Relaxed structures from a DFT study of an N dangling bond (backed by two Si) near the interface of Si3N4 on the polar faces of Al0.25Ga0.75N

They can include metastable forms and reference structures, such as a clean host or a free molecule. Learned potentials proposed many of the starting structures, and made any amorphous part.

A reaction's end (Al20Ga55H23N146Si50), relaxed in r2SCAN:
294
Lattice="11.4786 0 0 -0.4415 11.4701 0 -0.3003 -0.2072 23.7841" pbc="T T T"
H 7.273 10.32 0.019
N 10.195 1.202 0.475
N 0.041 6.633 0.542
N 9.172 4.41 0.68
N 6.989 1.983 0.781
N 3.831 2.718 0.835
N 0.748 3.524 0.84
N 6.089 5.029 0.766
N 2.125 8.9 0.836
N 10.562 9.683 0.817
N 4.303 11.082 0.778
N 1.635 0.419 0.943
N 3.101 5.807 0.942
N 8.302 7.373 0.918
N 5.243 8.044 0.906
N 7.467 10.425 1.004
Ga 8.74 2.5 1.241
Ga 10.139 7.86 1.329
Al 9.249 10.97 1.31
Ga 6.535 0.281 1.422
Ga 3.358 0.896 1.436
Al 0.403 1.68 1.353
Ga 5.687 3.191 1.396
Ga 10.949 4.875 1.399
Ga 7.834 5.574 1.444
Al 4.763 6.271 1.446
Ga 1.791 7.051 1.372
Al 0.839 10.19 1.408
Ga 2.577 4.1 1.455
Ga 6.986 8.635 1.54
Ga 3.901 9.332 1.492
N 9.228 10.939 3.229
N 0.358 1.756 3.269
N 8.79 2.517 3.25
N 10.964 4.848 3.311
N 10.103 7.844 3.289
N 0.861 10.078 3.319
N 6.528 0.208 3.369
N 3.491 0.956 3.382
N 5.662 3.323 3.354
N 2.576 4.058 3.402
N 7.825 5.549 3.366
N 4.825 6.331 3.368
N 1.736 7.114 3.369
N 6.948 8.615 3.448
N 3.897 9.322 3.417
Ga 1.684 0.447 3.917
Ga 10.098 1.243 3.939
Ga 6.998 2.015 3.929
Ga 9.202 4.288 3.949
Al 3.043 5.831 3.922
Ga 10.548 9.651 3.926
Ga 3.903 2.756 3.985
Ga 0.805 3.52 3.963
Al 6.088 5.059 3.971
Ga -0.032 6.611 3.989
Ga 8.332 7.345 3.974
Al 5.217 8.08 4.011
Al 2.138 8.858 3.993
Ga 7.456 10.436 3.966
Ga 4.345 11.145 4.031
N 3.001 5.845 5.847
N 1.695 0.461 5.889
N 10.098 1.229 5.891
N 6.989 1.959 5.9
N 3.897 2.752 5.928
N 0.777 3.545 5.918
N 9.254 4.301 5.899
N 6.108 5.044 5.856
N -0.029 6.56 5.94
N 8.337 7.362 5.91
N 5.193 8.131 5.891
N 2.166 8.854 5.895
N 10.538 9.653 5.878
N 7.424 10.457 5.918
N 4.371 11.131 5.983
Al 6.549 0.215 6.53
Ga 8.763 2.501 6.511
Ga 5.671 3.261 6.532
Ga 2.572 4.053 6.52
Al 10.985 4.803 6.52
Ga 7.875 5.559 6.496
Ga 4.776 6.321 6.516
Al 1.724 7.097 6.489
Ga 10.115 7.876 6.529
Ga 6.979 8.645 6.503
Al 3.895 9.367 6.522
Ga 0.833 10.146 6.547
Ga 9.213 10.917 6.54
Ga 3.455 0.965 6.561
Ga 0.387 1.738 6.555
N 6.54 0.217 8.434
N 10.996 4.792 8.415
N 7.83 5.555 8.431
N 1.732 7.098 8.378
N 6.949 8.627 8.447
N 3.926 9.331 8.412
N 3.426 1.002 8.524
N 0.421 1.7 8.525
N 8.761 2.503 8.453
N 5.635 3.285 8.49
N 2.616 4.008 8.481
N 4.832 6.317 8.475
N 10.109 7.913 8.47
N 0.85 10.192 8.52
N 9.215 10.915 8.492
Ga 9.203 4.313 9.027
Ga -0.034 6.606 9.021
Ga 8.319 7.361 9.014
Al 5.226 8.092 9.029
Ga 10.091 1.236 9.108
Ga 6.984 2 9.092
Al 3.903 2.757 9.101
Ga 0.846 3.516 9.127
Al 6.111 5.034 9.05
Ga 3.025 5.816 9.088
Ga 2.158 8.859 9.112
Ga 7.431 10.409 9.084
Ga 4.313 11.136 9.066
Al 1.722 0.453 9.166
Ga 10.563 9.694 9.188
N 6.133 5.003 10.945
N -0.01 6.649 10.942
N 8.348 7.382 10.923
N 5.215 8.089 10.916
N 3.909 2.765 11
N 9.201 4.315 10.951
N 2.97 5.843 11.035
N 7.434 10.412 11.047
N 4.268 11.051 11.007
N 1.691 0.453 11.09
N 10.072 1.296 11.052
N 7.043 1.984 11.065
N 0.824 3.492 11.124
N 2.185 8.809 11.08
N 10.562 9.756 11.208
Ga 10.98 4.871 11.512
Ga 6.469 0.17 11.593
Al 0.357 1.705 11.649
Al 8.792 2.58 11.578
Ga 5.673 3.231 11.633
Ga 7.866 5.622 11.583
Ga 4.788 6.275 11.555
Ga 10.103 7.901 11.601
Ga 6.988 8.597 11.564
Al 3.933 9.27 11.607
Ga 3.478 0.969 11.711
Al 1.675 7.073 11.675
Ga 2.608 4.057 11.775
Ga 9.135 11.026 11.756
Ga 0.948 10.118 11.868
H 0.235 1.497 13.226
H 3.711 1.124 13.287
N 6.099 0.019 13.425
N 8.954 2.946 13.384
N 10.821 5.206 13.433
N 8.089 5.767 13.498
N 5.012 6.114 13.454
N 1.402 7.155 13.547
N 9.998 7.819 13.495
N 6.984 8.28 13.451
N 2.952 4.279 13.646
N 4.063 8.699 13.558
N 5.575 3.15 13.734
N 9.026 -0.002 13.805
N 1.575 9.832 13.816
H 6.546 3.406 13.95
H 0.005 4.535 13.856
Si 9.182 4.571 13.914
Si 8.401 7.415 14.008
Si 5.492 7.623 14.045
H 4.265 9.633 13.953
Si -0.205 6.845 14.115
Si 4.545 4.665 14.207
H 0.47 2.626 14.286
Si 2.387 8.347 14.316
H 9.323 10.97 14.356
Si 5.611 1.352 14.455
Si 6.961 11.19 14.489
Si 8.85 1.724 14.565
N 0.573 3.373 14.985
Si 2.18 3.902 15.111
Si 0.891 10.596 15.113
N 7.269 1.393 15.15
N 1.521 0.796 15.382
N 10.665 10.64 15.538
N 9.306 4.354 15.572
N 3.362 2.733 15.703
N 8.463 7.86 15.715
N 4.657 0.463 15.768
N 10.104 1.837 15.771
N 5.69 7.653 15.759
N 6.587 10.18 15.79
N 4.648 4.847 15.941
N -0.384 6.803 15.87
Si 10.661 3.449 16.021
N 2.807 8.045 16.005
Si -0.103 0.799 16.141
Si 3.018 1.173 16.145
H 9.124 5.131 16.19
N 1.927 5.258 16.235
H 7.311 4.034 16.316
H 6.763 4.531 16.293
Si 7.035 8.592 16.299
Si 4.368 7.926 16.749
Si 4.505 3.35 16.845
Si 9.802 7.589 16.752
N 1.28 10.015 16.755
Si 5.264 10.865 16.779
H 6.386 2.071 16.945
Si 0.487 5.755 17.006
Si 3.406 5.405 17.056
Si -0.369 10.194 17.159
N 4.242 9.574 17.388
N 11.087 4.199 17.476
Si 2.507 9.161 17.457
N 5.647 2.354 17.594
H 6.786 6.104 17.741
N 2.585 1.351 17.793
N 10.293 8.916 17.802
N -0.149 0.312 17.868
N 9.394 6.432 17.942
N 6.844 0.126 18.036
N 4.036 6.705 17.956
N 7.082 8.772 18.013
N 3.459 4.012 18.057
H 2.023 0.615 18.194
N 0.601 6.747 18.446
H 8.738 2.135 18.512
Si 7.923 6.002 18.663
Si 7.365 10.365 18.741
Si 2.652 2.732 18.798
Si 10.058 3.885 18.904
Si 5.899 1.275 19.015
N 9.636 2.205 18.983
N 8.344 4.429 19.19
Si 10.562 6.512 19.229
N 2.103 8.849 19.196
Si 10.356 0.684 19.282
N 8.971 10.673 19.368
Si 10.104 9.297 19.504
Si 6.499 8.127 19.578
Si 4.265 6.279 19.677
N 4.967 -0.063 19.816
N 1.281 3.024 19.83
Si 1.599 7.268 19.8
N 10.918 4.978 19.935
N 3.796 2.308 19.986
N 5.417 4.905 20.016
N 2.557 5.86 20.136
N 7.498 6.868 20.118
N 4.889 7.924 20.127
N 6.389 2.477 20.232
N 9.898 7.771 20.176
N 6.633 9.757 20.178
Si 7.103 4.043 20.293
N 2.133 0.319 20.371
Si 1.712 10.063 20.441
Si 1.114 4.653 20.472
N -0.034 9.889 20.46
Si 4.885 3.374 20.612
Si 3.764 0.746 20.655
Si 4.775 9.737 20.662
Si 1.118 1.595 20.916
N 10.979 0.934 21.004
H -0.394 10.703 20.975
Si 8.694 7.38 21.333
N 0.701 7.371 21.422
H 0.16 8.235 21.38
N 3.132 9.876 21.537
Si 7.256 10.099 21.776
N 8.359 0.289 22.017
N 7.345 4.322 22.033
N 0.768 4.83 22.186
N 9.544 6.033 22.223
N 8.21 8.757 22.182
N 4.067 0.944 22.334
N 4.503 3.651 22.27
N 5.526 10.149 22.266
H 7.555 0.834 22.352
Si 9.8 1.259 22.376
N 1.662 2.297 22.401
N 10.103 3.038 22.38
H 5.472 6.144 22.393
Si -0.165 6.245 22.506
Si 8.954 4.407 22.689
Si 5.762 4.753 22.797
Si 4.045 10.829 22.813
Si 3.418 2.416 22.899
Si 0.365 3.352 22.901
H 1.901 8.673 23.599
H 10.207 9.452 23.577
H 7.945 7.324 23.691
H 4.972 7.897 23.669

A reaction's end (Al20Ga55H23N146Si50), relaxed in r2SCAN:
294
Lattice="11.4786 0 0 -0.4415 11.4701 0 -0.3003 -0.2072 23.7841" pbc="T T T"
H 7.274 10.319 0.017
N 10.195 1.202 0.473
N 0.041 6.633 0.54
N 9.172 4.409 0.678
N 6.989 1.982 0.779
N 3.831 2.717 0.834
N 0.748 3.524 0.838
N 6.089 5.028 0.764
N 2.125 8.9 0.835
N 10.562 9.682 0.815
N 4.303 11.082 0.776
N 1.635 0.418 0.941
N 3.101 5.807 0.94
N 8.303 7.372 0.916
N 5.243 8.044 0.904
N 7.467 10.425 1.002
Ga 8.74 2.499 1.239
Ga 10.139 7.859 1.327
Al 9.249 10.97 1.309
Ga 6.535 0.28 1.42
Ga 3.358 0.896 1.435
Al 0.404 1.68 1.351
Ga 5.688 3.19 1.394
Ga 10.949 4.874 1.398
Ga 7.834 5.574 1.442
Al 4.763 6.271 1.445
Ga 1.791 7.051 1.37
Al 0.839 10.189 1.407
Ga 2.578 4.099 1.453
Ga 6.986 8.634 1.538
Ga 3.901 9.332 1.491
N 8.79 2.516 3.248
N 9.228 10.939 3.227
N 0.358 1.756 3.267
N 10.965 4.847 3.309
N 10.103 7.844 3.287
N 0.862 10.077 3.318
N 6.528 0.208 3.367
N 3.491 0.956 3.38
N 5.662 3.323 3.352
N 2.576 4.058 3.4
N 7.825 5.548 3.364
N 4.825 6.33 3.367
N 1.737 7.114 3.367
N 6.948 8.615 3.446
N 3.898 9.321 3.416
Ga 1.685 0.446 3.915
Ga 10.098 1.243 3.937
Ga 6.998 2.015 3.927
Ga 9.202 4.287 3.948
Al 3.043 5.83 3.92
Ga 10.548 9.651 3.924
Ga 3.903 2.755 3.984
Ga 0.805 3.519 3.962
Al 6.088 5.058 3.97
Ga -0.032 6.611 3.987
Ga 8.333 7.344 3.972
Al 5.217 8.079 4.01
Al 2.138 8.858 3.991
Ga 7.456 10.436 3.964
Ga 4.345 11.145 4.03
N 3.001 5.845 5.845
N 1.696 0.461 5.888
N 10.098 1.228 5.89
N 6.99 1.959 5.898
N 3.898 2.751 5.926
N 0.777 3.545 5.916
N 9.254 4.301 5.897
N 6.108 5.044 5.855
N -0.028 6.56 5.938
N 8.338 7.361 5.908
N 5.193 8.131 5.889
N 2.167 8.854 5.893
N 10.538 9.653 5.876
N 7.424 10.457 5.916
N 4.372 11.13 5.981
Al 6.55 0.214 6.528
Ga 8.763 2.5 6.51
Ga 5.672 3.26 6.53
Ga 2.572 4.052 6.519
Al 10.985 4.803 6.518
Ga 7.876 5.558 6.494
Ga 4.777 6.321 6.515
Al 1.724 7.097 6.487
Ga 10.115 7.875 6.527
Ga 6.979 8.645 6.501
Al 3.896 9.367 6.521
Ga 0.834 10.146 6.545
Ga 9.213 10.917 6.539
Ga 3.456 0.965 6.559
Ga 0.387 1.738 6.553
N 6.541 0.217 8.432
N 10.996 4.792 8.414
N 7.831 5.554 8.43
N 1.732 7.098 8.376
N 6.949 8.627 8.445
N 3.926 9.33 8.41
N 3.426 1.002 8.522
N 0.421 1.699 8.524
N 8.761 2.503 8.452
N 5.635 3.285 8.488
N 2.616 4.007 8.479
N 4.832 6.316 8.473
N 10.109 7.912 8.468
N 0.85 10.191 8.518
N 9.215 10.915 8.49
Ga 9.203 4.313 9.025
Al 6.111 5.033 9.049
Ga -0.034 6.606 9.019
Ga 8.319 7.361 9.012
Al 5.226 8.092 9.027
Ga 10.091 1.236 9.106
Ga 6.984 1.999 9.091
Al 3.903 2.757 9.099
Ga 0.846 3.516 9.125
Ga 3.025 5.816 9.086
Ga 2.158 8.858 9.11
Ga 7.431 10.409 9.082
Ga 4.314 11.135 9.064
Al 1.722 0.453 9.165
Ga 10.563 9.693 9.187
N 9.201 4.314 10.949
N 6.133 5.002 10.943
N -0.01 6.648 10.94
N 8.348 7.382 10.921
N 5.215 8.088 10.914
N 10.072 1.295 11.05
N 3.909 2.765 10.998
N 2.97 5.843 11.033
N 7.434 10.412 11.045
N 4.269 11.051 11.005
N 1.692 0.453 11.088
N 7.044 1.983 11.063
N 0.824 3.492 11.123
N 2.185 8.808 11.078
N 10.563 9.755 11.206
Ga 10.98 4.87 11.51
Ga 6.469 0.17 11.591
Al 0.357 1.705 11.648
Al 8.792 2.58 11.576
Ga 5.674 3.231 11.632
Ga 7.866 5.621 11.581
Ga 4.788 6.274 11.554
Ga 10.104 7.901 11.6
Ga 6.988 8.596 11.562
Al 3.934 9.27 11.605
Ga 3.479 0.969 11.709
Al 1.675 7.073 11.673
Ga 2.608 4.057 11.773
Ga 9.135 11.025 11.754
Ga 0.948 10.118 11.866
H 0.234 1.496 13.224
H 3.715 1.125 13.286
N 6.099 0.018 13.423
N 8.954 2.946 13.382
N 10.821 5.206 13.431
N 6.984 8.28 13.449
N 8.089 5.767 13.496
N 5.012 6.114 13.452
N 1.402 7.154 13.545
N 9.997 7.818 13.493
N 2.951 4.279 13.644
N 4.063 8.698 13.556
N 5.574 3.15 13.732
N 9.026 -0.002 13.803
N 1.575 9.832 13.815
H 6.545 3.406 13.948
H 0.005 4.535 13.855
Si 9.182 4.57 13.912
Si 8.401 7.414 14.006
Si 5.492 7.622 14.043
H 4.266 9.633 13.95
Si -0.205 6.845 14.114
Si 4.544 4.664 14.205
H 0.47 2.625 14.284
Si 2.387 8.346 14.314
H 9.323 10.969 14.354
Si 5.61 1.351 14.452
Si 6.96 11.189 14.487
Si 8.85 1.724 14.563
N 0.572 3.373 14.983
N 7.269 1.393 15.147
Si 2.179 3.902 15.11
Si 0.891 10.596 15.111
N 1.521 0.796 15.38
N 10.665 10.639 15.537
N 9.306 4.354 15.57
N 3.361 2.732 15.701
N 8.463 7.86 15.713
N 4.656 0.462 15.767
N 10.103 1.837 15.769
N 5.69 7.652 15.758
N 6.587 10.18 15.788
N 4.647 4.847 15.939
N -0.384 6.803 15.868
Si 10.66 3.448 16.02
N 2.807 8.044 16.003
Si -0.103 0.799 16.14
Si 3.018 1.172 16.143
H 9.123 5.13 16.189
N 1.926 5.258 16.233
H 7.31 4.035 16.301
H 6.761 4.531 16.283
Si 7.035 8.591 16.297
Si 4.368 7.926 16.747
Si 4.504 3.35 16.843
Si 9.802 7.588 16.75
N 1.28 10.014 16.753
Si 5.264 10.865 16.777
H 6.387 2.072 16.942
Si 0.487 5.754 17.005
Si 3.406 5.404 17.054
Si -0.369 10.193 17.158
N 4.242 9.574 17.386
N 11.087 4.199 17.474
Si 2.507 9.161 17.456
N 5.648 2.355 17.592
H 6.786 6.101 17.737
N 2.585 1.351 17.791
N 10.293 8.915 17.8
N -0.149 0.311 17.866
N 9.393 6.431 17.94
N 6.844 0.125 18.034
N 4.035 6.704 17.954
N 7.082 8.772 18.011
N 3.458 4.011 18.055
H 2.024 0.614 18.192
N 0.6 6.746 18.444
H 8.736 2.134 18.514
Si 7.923 6.001 18.66
Si 7.365 10.364 18.739
Si 2.652 2.731 18.796
Si 10.057 3.884 18.902
Si 5.898 1.275 19.013
N 9.636 2.204 18.982
N 8.344 4.428 19.188
Si 10.562 6.511 19.227
N 2.103 8.848 19.194
Si 10.356 0.683 19.28
N 8.971 10.672 19.366
Si 10.104 9.296 19.502
Si 6.499 8.126 19.576
Si 4.265 6.278 19.675
N 4.967 -0.064 19.814
N 1.281 3.023 19.828
Si 1.599 7.267 19.798
N 10.918 4.977 19.933
N 3.796 2.307 19.984
N 5.417 4.904 20.014
N 2.557 5.859 20.134
N 7.498 6.867 20.116
N 4.889 7.923 20.125
N 6.389 2.477 20.23
N 9.897 7.77 20.174
N 6.633 9.756 20.176
Si 7.103 4.043 20.291
N 2.133 0.318 20.369
Si 1.712 10.062 20.439
Si 1.114 4.652 20.47
N -0.034 9.888 20.458
Si 4.885 3.373 20.61
Si 3.764 0.745 20.654
Si 4.775 9.736 20.66
Si 1.118 1.595 20.914
N 10.979 0.933 21.002
H -0.394 10.702 20.974
Si 8.694 7.379 21.331
N 0.701 7.37 21.42
H 0.159 8.234 21.378
N 3.131 9.875 21.535
Si 7.256 10.098 21.774
N 8.359 0.288 22.015
N 7.344 4.322 22.031
N 0.768 4.83 22.184
N 9.544 6.033 22.221
N 8.209 8.756 22.18
H 7.555 0.834 22.349
N 4.066 0.943 22.332
N 4.503 3.65 22.268
N 5.526 10.148 22.264
Si 9.8 1.258 22.375
N 1.662 2.297 22.399
N 10.103 3.038 22.378
H 5.47 6.143 22.391
Si -0.165 6.244 22.504
Si 8.954 4.407 22.687
Si 5.762 4.752 22.795
Si 4.044 10.829 22.811
Si 3.418 2.415 22.897
Si 0.365 3.351 22.899
H 1.901 8.672 23.597
H 10.207 9.452 23.575
H 7.945 7.323 23.689
H 4.973 7.896 23.668

A reaction's end (Al20Ga55H23N146Si50), relaxed in r2SCAN:
294
Lattice="11.4786 0 0 -0.4415 11.4701 0 -0.3003 -0.2072 23.7841" pbc="T T T"
H 7.273 10.319 0.017
N 10.196 1.202 0.473
N 0.042 6.633 0.54
N 9.172 4.409 0.678
N 6.989 1.982 0.779
N 3.831 2.717 0.833
N 0.748 3.524 0.838
N 6.089 5.028 0.764
N 2.126 8.9 0.835
N 10.562 9.682 0.815
N 4.303 11.082 0.776
N 1.635 0.418 0.941
N 3.101 5.807 0.94
N 8.303 7.372 0.916
N 5.244 8.044 0.904
N 7.467 10.425 1.002
Ga 8.741 2.499 1.239
Ga 10.14 7.859 1.327
Al 9.249 10.97 1.308
Ga 6.536 0.28 1.42
Ga 3.358 0.896 1.435
Al 0.404 1.68 1.351
Ga 5.688 3.19 1.394
Ga 10.95 4.874 1.397
Ga 7.834 5.573 1.442
Al 4.763 6.271 1.445
Ga 1.792 7.051 1.37
Al 0.84 10.189 1.407
Ga 2.578 4.1 1.453
Ga 6.986 8.634 1.538
Ga 3.901 9.332 1.491
N 8.791 2.516 3.248
N 9.228 10.939 3.227
N 0.359 1.756 3.267
N 10.965 4.847 3.309
N 10.104 7.844 3.287
N 0.862 10.077 3.318
N 6.528 0.208 3.367
N 3.492 0.956 3.38
N 5.663 3.323 3.352
N 2.577 4.058 3.4
N 7.826 5.548 3.365
N 4.825 6.33 3.367
N 1.737 7.114 3.367
N 6.949 8.615 3.446
N 3.898 9.321 3.416
Ga 1.685 0.446 3.915
Ga 10.098 1.243 3.937
Ga 6.998 2.015 3.927
Ga 9.202 4.287 3.948
Al 3.043 5.83 3.92
Ga 10.548 9.651 3.924
Ga 3.904 2.755 3.983
Ga 0.806 3.519 3.962
Al 6.088 5.058 3.97
Ga -0.032 6.611 3.987
Ga 8.333 7.344 3.972
Al 5.217 8.079 4.01
Al 2.138 8.857 3.991
Ga 7.456 10.436 3.964
Ga 4.345 11.145 4.03
N 3.001 5.845 5.845
N 1.696 0.461 5.888
N 10.099 1.228 5.89
N 6.99 1.959 5.898
N 3.898 2.751 5.926
N 0.777 3.545 5.916
N 9.255 4.301 5.897
N 6.109 5.044 5.855
N -0.028 6.56 5.938
N 8.338 7.361 5.908
N 5.194 8.13 5.889
N 2.167 8.854 5.893
N 10.538 9.653 5.876
N 7.424 10.457 5.916
N 4.372 11.13 5.981
Al 6.55 0.214 6.528
Ga 8.764 2.5 6.51
Ga 5.672 3.26 6.53
Ga 2.572 4.052 6.519
Al 10.985 4.803 6.518
Ga 7.876 5.558 6.494
Ga 4.777 6.321 6.515
Al 1.724 7.097 6.487
Ga 10.115 7.875 6.527
Ga 6.979 8.645 6.501
Al 3.896 9.367 6.521
Ga 0.834 10.146 6.545
Ga 9.213 10.917 6.539
Ga 3.456 0.965 6.559
Ga 0.387 1.738 6.553
N 6.541 0.217 8.432
N 10.996 4.792 8.414
N 7.831 5.554 8.429
N 1.732 7.098 8.376
N 6.949 8.627 8.445
N 3.926 9.33 8.41
N 3.426 1.002 8.522
N 0.421 1.699 8.523
N 8.761 2.503 8.451
N 5.636 3.285 8.488
N 2.616 4.007 8.479
N 4.832 6.316 8.473
N 10.11 7.912 8.468
N 0.85 10.191 8.518
N 9.215 10.915 8.49
Ga 9.204 4.313 9.025
Al 6.111 5.033 9.048
Ga -0.034 6.606 9.019
Ga 8.319 7.36 9.012
Al 5.226 8.091 9.027
Ga 10.091 1.236 9.106
Ga 6.985 1.999 9.091
Al 3.904 2.757 9.099
Ga 0.847 3.515 9.125
Ga 3.025 5.816 9.086
Ga 2.158 8.858 9.11
Ga 7.431 10.409 9.082
Ga 4.314 11.135 9.064
Al 1.722 0.453 9.164
Ga 10.563 9.693 9.187
N 9.202 4.314 10.949
N 6.134 5.002 10.943
N -0.009 6.648 10.94
N 8.348 7.382 10.921
N 5.216 8.088 10.914
N 3.909 2.764 10.998
N 2.97 5.843 11.033
N 7.434 10.412 11.045
N 4.269 11.051 11.005
N 1.692 0.453 11.088
N 10.073 1.295 11.05
N 7.044 1.983 11.063
N 0.824 3.492 11.123
N 2.186 8.808 11.078
N 10.563 9.755 11.206
Ga 10.98 4.87 11.51
Ga 6.469 0.17 11.591
Al 0.357 1.704 11.648
Al 8.792 2.58 11.576
Ga 5.674 3.231 11.631
Ga 7.866 5.621 11.581
Ga 4.788 6.274 11.553
Ga 10.104 7.901 11.6
Ga 6.988 8.596 11.562
Al 3.934 9.27 11.605
Ga 3.479 0.969 11.709
Al 1.676 7.072 11.673
Ga 2.608 4.056 11.773
Ga 9.135 11.025 11.754
Ga 0.948 10.118 11.866
H 0.236 1.497 13.225
H 3.71 1.123 13.285
N 6.099 0.019 13.424
N 8.954 2.946 13.382
N 10.821 5.206 13.431
N 6.984 8.279 13.449
N 8.09 5.767 13.496
N 5.012 6.113 13.452
N 1.402 7.154 13.545
N 9.998 7.818 13.493
N 2.952 4.279 13.644
N 4.064 8.698 13.556
N 5.575 3.15 13.732
N 9.026 -0.002 13.803
N 1.575 9.831 13.815
H 6.546 3.407 13.948
H 0.006 4.535 13.855
Si 9.183 4.57 13.912
Si 8.401 7.414 14.006
Si 5.493 7.622 14.043
H 4.266 9.633 13.95
Si -0.205 6.844 14.113
Si 4.544 4.664 14.205
H 0.47 2.626 14.283
Si 2.388 8.346 14.313
H 9.324 10.969 14.354
Si 5.613 1.352 14.454
Si 6.961 11.189 14.487
Si 8.851 1.723 14.563
N 0.573 3.373 14.983
N 7.27 1.393 15.148
Si 2.18 3.902 15.11
Si 0.892 10.595 15.111
N 1.521 0.796 15.38
N 10.666 10.639 15.536
N 9.307 4.354 15.57
N 3.362 2.732 15.701
N 8.464 7.86 15.713
N 4.657 0.463 15.767
N 10.104 1.837 15.769
N 5.691 7.652 15.757
N 6.587 10.18 15.788
N 4.647 4.847 15.939
N -0.384 6.803 15.868
Si 10.661 3.448 16.02
N 2.807 8.044 16.003
Si -0.103 0.798 16.139
Si 3.018 1.172 16.142
H 9.125 5.13 16.188
N 1.926 5.258 16.233
H 7.309 4.036 16.289
H 6.76 4.533 16.278
Si 7.035 8.591 16.297
Si 4.369 7.926 16.747
Si 4.505 3.35 16.843
Si 9.802 7.588 16.75
N 1.281 10.014 16.753
Si 5.264 10.865 16.777
H 6.387 2.071 16.943
Si 0.487 5.754 17.005
Si 3.406 5.404 17.054
Si -0.369 10.193 17.157
N 4.243 9.574 17.386
N 11.088 4.198 17.474
Si 2.507 9.161 17.455
N 5.648 2.355 17.592
H 6.787 6.1 17.736
N 2.585 1.351 17.791
N 10.293 8.915 17.8
N -0.149 0.311 17.866
N 9.394 6.431 17.94
N 6.845 0.125 18.034
N 4.036 6.704 17.954
N 7.082 8.771 18.011
N 3.459 4.011 18.055
H 2.023 0.614 18.192
N 0.601 6.746 18.444
H 8.738 2.134 18.51
Si 7.924 6 18.66
Si 7.365 10.364 18.738
Si 2.653 2.731 18.796
Si 10.059 3.884 18.902
Si 5.899 1.275 19.013
N 9.637 2.204 18.981
N 8.345 4.428 19.189
Si 10.562 6.512 19.227
N 2.103 8.848 19.194
Si 10.356 0.683 19.28
N 8.971 10.672 19.366
Si 10.104 9.296 19.502
Si 6.499 8.126 19.576
Si 4.266 6.278 19.675
N 4.967 -0.064 19.814
N 1.281 3.024 19.828
Si 1.6 7.267 19.798
N 10.919 4.977 19.933
N 3.797 2.307 19.983
N 5.417 4.904 20.014
N 2.557 5.859 20.134
N 7.498 6.867 20.115
N 4.89 7.923 20.125
N 6.39 2.477 20.23
N 9.897 7.77 20.174
N 6.633 9.756 20.176
Si 7.104 4.043 20.292
N 2.133 0.318 20.369
Si 1.712 10.063 20.439
Si 1.115 4.653 20.47
N -0.034 9.888 20.457
Si 4.885 3.373 20.61
Si 3.765 0.745 20.653
Si 4.775 9.736 20.66
Si 1.118 1.595 20.914
N 10.98 0.934 21.002
H -0.393 10.701 20.973
Si 8.694 7.379 21.33
N 0.702 7.37 21.419
H 0.16 8.234 21.378
N 3.132 9.875 21.535
Si 7.256 10.099 21.774
N 8.359 0.288 22.015
N 7.345 4.322 22.031
N 0.769 4.83 22.184
N 9.544 6.033 22.221
N 8.209 8.756 22.18
H 7.555 0.833 22.35
N 4.066 0.943 22.332
N 4.504 3.65 22.268
N 5.526 10.148 22.264
Si 9.801 1.258 22.374
N 1.662 2.297 22.399
N 10.104 3.038 22.378
H 5.466 6.142 22.39
Si -0.165 6.244 22.504
Si 8.954 4.407 22.687
Si 5.761 4.753 22.794
Si 4.045 10.829 22.811
Si 3.418 2.415 22.897
Si 0.365 3.351 22.899
H 1.902 8.672 23.597
H 10.208 9.452 23.575
H 7.945 7.323 23.689
H 4.973 7.897 23.668
